Relaxed crystal structures

CaCuAs (P63/mmc), relaxed in r2SCAN+rVV10:
{"group": "P6_3/mmc", "cell": {"a": 4.122, "c": 16.062}, "sites": [["Ca", "2a", 0, 0, 0], ["Ca", "2b", 0, 0, 0.25], ["Cu", "4f", "2/3", "1/3", 0.1265], ["As", "4f", "1/3", "2/3", 0.1225]]}

Ca2MgCu3As3 (P63/mmc), relaxed in r2SCAN+rVV10:
{"group": "P6_3/mmc", "cell": {"a": 4.121, "c": 22.481}, "sites": [["Mg", "2a", 0, 0, 0], ["Ca", "4e", 0, 0, 0.1623], ["Cu", "4f", "2/3", "1/3", 0.0633], ["Cu", "2c", "1/3", "2/3", 0.25], ["As", "4f", "1/3", "2/3", 0.078], ["As", "2d", "1/3", "2/3", 0.75]]}

Li2Ca2Cu3As3 (P63/mmc), relaxed in r2SCAN+rVV10:
{"group": "P6_3/mmc", "cell": {"a": 4.139, "c": 23.551}, "sites": [["Li", "4f", "2/3", "1/3", 0.029], ["Ca", "4f", "2/3", "1/3", 0.166], ["Cu", "4e", 0, 0, 0.0756], ["Cu", "2c", "1/3", "2/3", 0.25], ["As", "4f", "1/3", "2/3", 0.0831], ["As", "2b", 0, 0, 0.25]]}

Li3Ca2Cu2As3 (P63/mmc), relaxed in r2SCAN+rVV10:
{"group": "P6_3/mmc", "cell": {"a": 4.195, "c": 23.221}, "sites": [["Li", "4f", "2/3", "1/3", 0.0295], ["Li", "2c", "1/3", "2/3", 0.25], ["Ca", "4f", "2/3", "1/3", 0.1666], ["Cu", "4e", 0, 0, 0.0766], ["As", "4f", "1/3", "2/3", 0.0838], ["As", "2b", 0, 0, 0.25]]}

Na2SrCu2As2 (P63/mmc), relaxed in r2SCAN:
{"group": "P6_3/mmc", "cell": {"a": 4.287, "c": 18.297}, "sites": [["Na", "4f", "2/3", "1/3", 0.047], ["Sr", "2d", "1/3", "2/3", 0.75], ["Cu", "4e", 0, 0, 0.132], ["As", "4f", "1/3", "2/3", 0.1313]]}

Ca3Cu3AsP2 (P63/mmc), relaxed in r2SCAN+rVV10:
{"group": "P6_3/mmc", "cell": {"a": 4.051, "c": 23.564}, "sites": [["Ca", "2a", 0, 0, 0], ["Ca", "4e", 0, 0, 0.1649], ["Cu", "4f", "2/3", "1/3", 0.0826], ["Cu", "2c", "1/3", "2/3", 0.25], ["P", "4f", "1/3", "2/3", 0.0825], ["As", "2d", "1/3", "2/3", 0.75]]}
